Relaxed structures: LaV6Sn6

Films of LaV6Sn6 with (10-11) faces were cut to different thicknesses. Each has the bulk's composition, and bare surfaces. Indices refer to the conventional cell of the ordered crystal (P6/mmm). The in-plane lattice was held at the bulk's, and all atoms relaxed.

The (10-11) surface of LaV6Sn6 (P6/mmm), 4.2 Å film, spin-polarized, relaxed in PBEsol:
13
Lattice="5.4903 0 0 -2.7452 10.3465 0 0 0 15.843" pbc="T T F"
Sn 2.745 4.949 6.245
Sn 0 1.484 6.448
V 0 4.36 6.813
Sn 0 7.216 7.12
V -1.475 9.597 7.327
V 1.475 9.597 7.327
La 2.745 2.19 7.921
V -1.271 5.13 8.516
V 1.271 5.13 8.516
Sn 2.745 7.511 8.723
V 0 0.021 9.03
Sn 0 2.897 9.395
Sn 0 9.779 9.598

The (10-11) surface of LaV6Sn6 (P6/mmm), 8.4 Å film, relaxed in PBEsol:
26
Lattice="5.4903 0 0 -2.7452 10.3465 0 0 0 20.0665" pbc="T T F"
Sn 0 1.484 6.291
Sn 2.745 5.012 6.517
V 0 4.375 7.046
Sn 0 7.122 7.051
V -1.502 9.576 7.1
V 1.502 9.576 7.1
La 2.745 2.128 7.751
Sn 2.745 7.642 8.599
V 0 0.108 8.901
V -1.29 5.274 8.862
V 1.29 5.274 8.862
Sn 0 2.862 9.373
Sn 0 9.841 9.463
Sn 0 7.076 10.604
Sn 2.745 3.709 10.693
V 1.455 1.298 11.204
V 4.035 1.298 11.204
V 2.745 6.463 11.165
Sn 2.745 9.275 11.468
La 0 4.444 12.316
V 2.745 2.197 13.021
V -1.502 7.341 12.967
V 1.502 7.341 12.967
Sn 0 9.796 13.015
Sn 0 1.56 13.55
Sn 2.745 5.088 13.775

The (10-11) surface of LaV6Sn6 (P6/mmm), 8.4 Å film, relaxed in r2SCAN:
26
Lattice="5.5384 0 0 -2.7692 10.4332 0 0 0 20.0665" pbc="T T F"
Sn 0 1.45 6.24
Sn 2.769 5.044 6.498
V 0 4.411 7.023
Sn 0 7.162 7.034
V -1.535 9.629 7.077
V 1.535 9.629 7.077
La 2.769 2.134 7.718
Sn 2.769 7.699 8.589
V 0 0.101 8.891
V -1.297 5.317 8.854
V 1.297 5.317 8.854
Sn 0 2.892 9.365
Sn 0 9.915 9.453
Sn 0 7.145 10.613
Sn 2.769 3.734 10.701
V 1.472 1.309 11.212
V 4.066 1.309 11.212
V 2.769 6.525 11.175
Sn 2.769 9.36 11.478
La 0 4.492 12.348
V 2.769 2.216 13.043
V -1.535 7.43 12.99
V 1.535 7.43 12.99
Sn 0 9.897 13.032
Sn 0 1.583 13.569
Sn 2.769 5.176 13.826

The (10-11) surface of LaV6Sn6 (P6/mmm), 12.7 Å film, relaxed in PBEsol:
39
Lattice="5.4903 0 0 -2.7452 10.3465 0 0 0 24.29" pbc="T T F"
Sn 0 1.47 6.262
Sn 2.745 5.018 6.562
V 0 4.388 7.044
Sn 0 7.128 7.075
V -1.511 9.556 7.072
V 1.511 9.556 7.072
La 2.745 2.106 7.714
Sn 2.745 7.65 8.632
V 0 0.104 8.89
V -1.275 5.301 8.901
V 1.275 5.301 8.901
Sn 0 2.844 9.303
Sn 0 9.837 9.427
Sn 2.745 3.672 10.646
Sn 0 7.115 10.694
V 1.419 1.292 11.166
V 4.071 1.292 11.166
V 2.745 6.442 11.184
Sn 2.745 9.228 11.422
La 0 4.381 12.145
Sn 0 9.88 12.868
V 2.745 2.32 13.106
V -1.419 7.47 13.124
V 1.419 7.47 13.124
Sn 0 1.647 13.596
Sn 2.745 5.09 13.644
Sn 2.745 9.272 14.864
Sn 0 5.918 14.987
V 1.275 3.461 15.389
V 4.215 3.461 15.389
V 0 8.657 15.4
Sn 2.745 1.111 15.658
La 2.745 6.656 16.576
Sn 0 1.633 17.215
V 0 4.373 17.246
V -1.234 9.552 17.218
V 1.234 9.552 17.218
Sn 2.745 3.744 17.728
Sn 0 7.292 18.029

The (10-11) surface of LaV6Sn6 (P6/mmm), 12.7 Å film, relaxed in r2SCAN:
39
Lattice="5.5384 0 0 -2.7692 10.4332 0 0 0 24.29" pbc="T T F"
Sn 0 1.426 6.191
Sn 2.769 5.049 6.528
V 0 4.435 7.004
Sn 0 7.165 7.034
V -1.54 9.606 7.036
V 1.54 9.606 7.036
La 2.769 2.114 7.649
Sn 2.769 7.708 8.606
V 0 0.097 8.865
V -1.284 5.346 8.877
V 1.284 5.346 8.877
Sn 0 2.871 9.269
Sn 0 9.92 9.398
Sn 2.769 3.691 10.63
Sn 0 7.177 10.682
V 1.433 1.3 11.155
V 4.105 1.3 11.155
V 2.769 6.499 11.177
Sn 2.769 9.302 11.42
La 0 4.418 12.145
Sn 0 9.966 12.87
V 2.769 2.336 13.113
V -1.433 7.535 13.135
V 1.433 7.535 13.135
Sn 0 1.658 13.608
Sn 2.769 5.144 13.66
Sn 2.769 9.348 14.892
Sn 0 5.965 15.021
V 1.284 3.489 15.414
V 4.254 3.489 15.414
V 0 8.738 15.425
Sn 2.769 1.127 15.684
La 2.769 6.721 16.641
Sn 0 1.67 17.256
V 0 4.4 17.286
V -1.23 9.663 17.254
V 1.23 9.663 17.254
Sn 2.769 3.786 17.762
Sn 0 7.409 18.099
